Relaxed structures from a DFT study of a free-standing (-111) film of 5 cation layers cut from monoclinic (P21/c) Hf0.5Zr0.5O2; Hf and Zr in alternate planes, with 2 × (O replaced by NH) on each face per 44 Å² cell

They can include metastable forms, forms that only their symmetry keeps from distorting, and reference structures, such as a clean host or a free molecule. Many lattices were held, and may come from another functional. Learned potentials proposed many of the starting structures, and made any amorphous part.

A film (4 H, 10 Hf, 4 N, 36 O and 10 Zr atoms), relaxed in r2SCAN+rVV10:
64
Lattice="6.7262 0 0 3.2387 6.5365 0 0 0 30.8" pbc="T T F"
H 8.344 3.528 7.025
H 8.211 5.163 7.006
N 8.456 4.366 7.585
O 0.283 0.087 8.316
O 5.517 3.563 8.261
O 3.371 2.367 8.655
Zr 3.632 4.485 8.768
Hf 5.406 1.567 9.011
O 7.307 6.473 8.968
Zr 2.044 0.91 9.268
Hf 7.044 4.439 9.405
N 7.317 2.309 9.742
O 5.159 5.4 10.004
O 2.335 4.589 10.281
O 5.066 1.841 10.951
O 2.375 1.113 11.366
O 6.88 4.296 11.578
Zr 7.104 2.069 11.838
O 0.186 0.016 12.035
Hf 5.365 5.655 12.166
Zr 8.847 4.999 12.318
O 4.069 4.085 12.4
Hf 3.847 2.068 12.602
O 7.333 6.421 12.914
O 1.898 2.972 13.094
O 5.764 2.219 13.449
O 5.15 6.026 14.153
O 9.092 5.251 14.53
O 3.607 1.841 14.736
Zr 7.106 6.174 15.049
O 6.924 4.136 15.199
Hf 2.122 3.247 15.32
Zr 5.607 2.579 15.459
O 7.552 1.673 15.556
Hf 3.855 6.188 15.731
O 4.099 3.999 16.042
O 5.377 0.574 16.266
O 5.788 6.307 16.611
O 1.941 3.566 17.327
O 5.848 2.854 17.709
O 3.614 5.956 17.86
Zr 3.875 3.756 18.181
O 3.684 1.723 18.364
Hf 5.611 0.827 18.462
Zr 2.361 0.175 18.606
O 7.557 5.786 18.706
Hf 7.356 3.756 18.95
O 0.831 1.548 19.197
O 5.367 4.707 19.434
O 2.633 3.976 19.823
O 5.38 1.159 20.491
O 2.567 0.417 20.771
N 7.135 3.512 21.054
Zr 7.399 1.384 21.388
Hf 5.663 4.915 21.501
Zr 2.315 4.235 21.794
O 3.697 5.858 21.874
Hf 4.081 1.311 22.001
O 4.372 3.409 22.051
O 7.358 5.75 22.486
O 2.223 2.232 22.55
N 5.912 1.429 23.213
H 6.172 0.638 23.794
H 6.021 2.273 23.765

A film (4 H, 10 Hf, 4 N, 36 O and 10 Zr atoms), relaxed in r2SCAN+rVV10:
64
Lattice="6.7262 0 0 3.2387 6.5365 0 0 0 30.8" pbc="T T F"
H 8.39 3.568 7.028
H 8.233 5.194 6.992
N 8.482 4.411 7.588
O 5.579 3.513 8.236
O 0.254 0.231 8.354
O 4.035 -0.001 8.826
O 3.387 2.436 8.8
Zr 3.669 4.527 8.815
Hf 5.377 1.593 9.013
Zr 2.066 0.871 9.287
Hf 7.026 4.518 9.391
O 7.317 2.359 9.789
N 5.189 5.439 9.978
O 9.008 4.685 10.277
O 5.115 1.834 10.972
O 2.351 1.188 11.374
O 6.891 4.256 11.6
Zr 7.094 2.077 11.915
O 0.183 0.035 12.072
Hf 5.363 5.65 12.113
Zr 8.841 5.006 12.328
O 4.057 4.083 12.395
Hf 3.84 2.074 12.615
O 7.321 6.43 12.893
O 1.89 2.981 13.135
O 5.768 2.217 13.474
O 5.145 6.035 14.154
O 9.078 5.26 14.54
O 3.608 1.852 14.739
Zr 7.086 6.176 15.045
O 6.914 4.138 15.219
Hf 2.113 3.257 15.339
Zr 5.597 2.583 15.495
O 7.546 1.68 15.577
Hf 3.854 6.194 15.729
O 4.087 4.004 16.058
O 5.365 0.579 16.277
O 5.783 6.312 16.619
O 1.929 3.571 17.347
O 5.836 2.859 17.722
O 3.607 5.96 17.869
Zr 3.861 3.762 18.2
O 3.673 1.728 18.375
Hf 5.6 0.825 18.471
Zr 2.35 0.179 18.616
O 7.544 5.789 18.721
Hf 7.343 3.759 18.968
O 0.819 1.551 19.21
O 5.355 4.71 19.449
O 2.62 3.982 19.841
O 5.369 1.16 20.503
O 2.554 0.419 20.783
N 7.122 3.513 21.07
Zr 7.386 1.385 21.402
Hf 5.65 4.918 21.515
Zr 2.302 4.238 21.812
O 3.685 5.86 21.892
Hf 4.07 1.313 22.013
O 4.36 3.411 22.065
O 7.346 5.752 22.5
O 2.211 2.233 22.564
N 5.9 1.431 23.226
H 6.159 0.642 23.808
H 6.007 2.277 23.776

A film (4 H, 10 Hf, 4 N, 36 O and 10 Zr atoms), relaxed in r2SCAN+rVV10:
64
Lattice="6.7262 0 0 3.2387 6.5365 0 0 0 30.8" pbc="T T F"
H 8.157 5.121 6.993
H 8.319 3.492 7.1
N 8.4 4.361 7.62
N 0.267 0.175 8.34
O 5.532 3.571 8.324
O 3.346 2.373 8.601
Zr 3.618 4.591 8.749
Hf 5.376 1.561 8.973
O 7.243 6.495 8.97
Zr 2.035 0.907 9.228
Hf 7.029 4.499 9.417
O 7.324 2.382 9.802
O 5.17 5.421 10.046
O 2.304 4.609 10.292
O 5.11 1.836 10.955
O 2.34 1.152 11.377
O 6.866 4.275 11.599
Zr 7.088 2.064 11.897
O 0.181 0.021 12.067
Hf 5.358 5.664 12.168
Zr 8.839 4.994 12.318
O 4.064 4.084 12.411
Hf 3.843 2.068 12.589
O 7.322 6.425 12.907
O 1.885 2.979 13.119
O 5.769 2.206 13.465
O 5.146 6.032 14.166
O 9.082 5.26 14.544
O 3.608 1.851 14.731
Zr 7.098 6.181 15.052
O 6.916 4.14 15.209
Hf 2.118 3.255 15.329
Zr 5.599 2.586 15.481
O 7.546 1.679 15.571
Hf 3.849 6.195 15.74
O 4.092 4.003 16.055
O 5.368 0.582 16.279
O 5.785 6.314 16.621
O 1.933 3.571 17.34
O 5.841 2.86 17.719
O 3.608 5.961 17.87
Zr 3.866 3.761 18.195
O 3.678 1.729 18.378
Hf 5.603 0.83 18.474
Zr 2.354 0.18 18.616
O 7.549 5.79 18.719
Hf 7.349 3.76 18.963
O 0.824 1.552 19.209
O 5.359 4.712 19.446
O 2.625 3.983 19.837
O 5.374 1.162 20.504
O 2.559 0.421 20.783
N 7.127 3.515 21.066
Zr 7.391 1.388 21.401
Hf 5.656 4.919 21.513
Zr 2.307 4.24 21.808
O 3.69 5.862 21.889
Hf 4.074 1.315 22.013
O 4.365 3.413 22.062
O 7.351 5.754 22.499
O 2.216 2.236 22.563
N 5.905 1.433 23.225
H 6.165 0.644 23.807
H 6.013 2.279 23.776

A film (4 H, 10 Hf, 4 N, 36 O and 10 Zr atoms), relaxed in r2SCAN+rVV10:
64
Lattice="6.7262 0 0 3.2387 6.5365 0 0 0 30.8" pbc="T T F"
H 8.347 3.526 7.018
H 8.214 5.161 7
N 8.458 4.364 7.578
O 0.286 0.084 8.309
O 5.519 3.561 8.254
O 3.373 2.364 8.646
Zr 3.634 4.482 8.761
Hf 5.409 1.565 9.003
O 7.31 6.47 8.962
Zr 2.047 0.908 9.261
Hf 7.047 4.436 9.398
N 7.32 2.307 9.734
O 5.162 5.397 9.997
O 2.338 4.584 10.274
O 5.068 1.84 10.943
O 2.377 1.112 11.358
O 6.882 4.293 11.571
Zr 7.107 2.067 11.83
O 0.188 0.014 12.022
Hf 5.366 5.653 12.16
Zr 8.849 4.999 12.311
O 4.072 4.083 12.397
Hf 3.851 2.065 12.594
O 7.333 6.419 12.907
O 1.901 2.97 13.088
O 5.767 2.212 13.442
O 5.147 6.03 14.146
O 9.096 5.25 14.521
O 3.61 1.842 14.727
Zr 7.107 6.172 15.043
O 6.923 4.134 15.179
Hf 2.125 3.247 15.302
Zr 5.605 2.58 15.453
O 7.555 1.675 15.558
Hf 3.857 6.187 15.729
O 4.093 3.998 16.049
O 5.38 0.572 16.257
O 5.789 6.3 16.603
O 1.928 3.594 17.309
O 5.852 2.856 17.685
O 3.618 5.963 17.869
Zr 3.868 3.767 18.2
O 3.681 1.736 18.347
Hf 5.613 0.842 18.457
Zr 2.364 0.177 18.606
O 7.557 5.798 18.684
Hf 7.36 3.772 18.89
O 0.839 1.573 19.184
O 5.394 4.686 19.425
O 2.577 3.989 19.821
O 5.398 1.184 20.477
O 2.565 0.412 20.741
O 7.093 3.454 20.974
Zr 0.69 1.33 21.377
Hf 5.678 4.919 21.533
Zr 2.308 4.29 21.834
O 3.751 5.857 21.841
Hf 4.099 1.254 22.011
O 4.41 3.418 22.126
N 7.437 5.656 22.437
O 2.193 2.255 22.479
N 5.971 1.442 23.179
H 6.061 2.311 23.698
H 6.213 0.677 23.8

A film (4 H, 10 Hf, 4 N, 36 O and 10 Zr atoms), relaxed in r2SCAN+rVV10:
64
Lattice="6.7262 0 0 3.2387 6.5365 0 0 0 30.8" pbc="T T F"
H 8.344 3.522 7.018
H 8.212 5.157 7
N 8.456 4.36 7.579
O 0.284 0.08 8.31
O 5.517 3.557 8.254
O 3.371 2.359 8.646
Zr 3.632 4.478 8.761
Hf 5.407 1.56 9.002
O 7.308 6.466 8.964
Zr 2.045 0.904 9.262
Hf 7.044 4.432 9.399
N 7.317 2.302 9.734
O 5.16 5.393 9.998
O 2.336 4.578 10.275
O 5.066 1.837 10.942
O 2.375 1.107 11.359
O 6.879 4.288 11.571
Zr 7.104 2.062 11.829
O 0.186 0.009 12.02
Hf 5.364 5.648 12.162
Zr 8.847 4.995 12.31
O 4.07 4.078 12.4
Hf 3.849 2.059 12.593
O 7.33 6.414 12.907
O 1.898 2.965 13.087
O 5.765 2.204 13.442
O 5.143 6.031 14.146
O 9.092 5.245 14.518
O 3.606 1.837 14.726
Zr 7.103 6.167 15.045
O 6.919 4.128 15.175
Hf 2.122 3.242 15.294
Zr 5.602 2.571 15.453
O 0.828 1.672 15.561
Hf 3.849 6.185 15.729
O 4.091 3.994 16.041
O 5.376 0.566 16.254
O 5.784 6.288 16.605
O 1.927 3.596 17.301
O 5.851 2.852 17.689
O 3.612 5.966 17.87
Zr 3.868 3.759 18.185
O 3.679 1.729 18.33
Hf 5.611 0.837 18.484
Zr 2.352 0.189 18.6
O 7.549 5.79 18.698
Hf 7.362 3.761 18.882
O 0.842 1.579 19.207
O 5.373 4.69 19.42
O 2.588 3.954 19.806
O 5.378 1.171 20.482
O 2.568 0.383 20.74
O 7.1 3.512 20.974
Zr 0.696 1.342 21.447
Hf 5.648 4.942 21.483
Zr 2.334 4.196 21.817
O 3.773 5.836 21.949
Hf 4.042 1.333 22.01
O 4.431 3.393 21.96
O 7.371 5.664 22.421
N 2.177 2.277 22.539
N 5.863 1.4 23.228
H 6.113 0.6 23.8
H 6.001 2.229 23.799

A film (4 H, 10 Hf, 4 N, 36 O and 10 Zr atoms), relaxed in r2SCAN+rVV10:
64
Lattice="6.7262 0 0 3.2387 6.5365 0 0 0 30.8" pbc="T T F"
H 8.161 5.114 6.986
H 8.323 3.485 7.094
N 8.404 4.354 7.613
N 0.271 0.167 8.333
O 5.537 3.564 8.316
O 3.35 2.365 8.592
Zr 3.622 4.583 8.743
Hf 5.381 1.554 8.965
O 7.248 6.487 8.965
Zr 2.04 0.899 9.221
Hf 7.033 4.491 9.41
O 7.329 2.375 9.794
O 5.174 5.414 10.04
O 2.309 4.598 10.286
O 5.114 1.83 10.947
O 2.344 1.146 11.37
O 6.87 4.268 11.592
Zr 7.092 2.057 11.889
O 0.184 0.013 12.054
Hf 5.362 5.658 12.162
Zr 8.842 4.989 12.311
O 4.068 4.077 12.408
Hf 3.849 2.061 12.58
O 7.323 6.419 12.9
O 1.889 2.972 13.112
O 5.773 2.193 13.458
O 5.144 6.034 14.159
O 9.087 5.255 14.535
O 3.612 1.848 14.723
Zr 7.099 6.175 15.047
O 6.915 4.134 15.188
Hf 2.122 3.25 15.311
Zr 5.597 2.583 15.476
O 7.551 1.678 15.574
Hf 3.852 6.19 15.739
O 4.085 3.998 16.062
O 5.371 0.576 16.269
O 5.787 6.302 16.614
O 1.92 3.596 17.322
O 5.844 2.858 17.696
O 3.612 5.965 17.879
Zr 3.858 3.769 18.214
O 3.674 1.739 18.361
Hf 5.606 0.842 18.469
Zr 2.356 0.179 18.617
O 7.55 5.8 18.698
Hf 7.353 3.773 18.903
O 0.83 1.574 19.197
O 5.386 4.687 19.436
O 2.568 3.991 19.835
O 5.389 1.183 20.49
O 2.555 0.413 20.753
O 7.084 3.454 20.986
Zr 0.68 1.329 21.391
Hf 5.669 4.92 21.545
Zr 2.297 4.29 21.848
O 3.742 5.857 21.855
Hf 4.089 1.254 22.024
O 4.401 3.417 22.138
O 2.183 2.255 22.492
N 7.427 5.656 22.451
N 5.961 1.442 23.193
H 6.052 2.31 23.712
H 6.203 0.677 23.814
